Relaxed structures: MgCl2 on Sb2Te3

In the stack, the two sheets are strained by up to about 3% to share a cell.

The stack (Cl8Mg4Sb6Te9), relaxed in r2SCAN+rVV10:
27
Lattice="7.3122 0 0 -3.6561 6.3326 0 0 0 27.8063" pbc="T T F"
Te 0.002 0.003 6.98
Te 3.658 2.114 6.981
Te 0.002 4.225 6.98
Sb 2.439 0.003 8.695
Sb -1.217 2.113 8.695
Sb 2.439 4.225 8.694
Te 4.878 0.005 10.688
Te 1.221 2.112 10.688
Te -2.437 4.225 10.689
Sb 0.003 0.002 12.682
Sb 3.658 2.115 12.682
Sb 0.001 4.225 12.686
Te -1.214 2.122 14.395
Te 2.434 4.224 14.402
Te -1.214 6.329 14.399
Cl 2.132 1.23 18.076
Cl 5.788 1.217 18.081
Cl 0.303 4.389 18.065
Cl 3.967 4.39 18.071
Mg 0.309 0.159 19.437
Mg 3.965 0.159 19.437
Mg -1.52 3.326 19.436
Mg 2.135 3.326 19.433
Cl 0.309 2.283 20.794
Cl 3.966 2.283 20.794
Cl -1.518 5.449 20.793
Cl 2.138 5.447 20.794
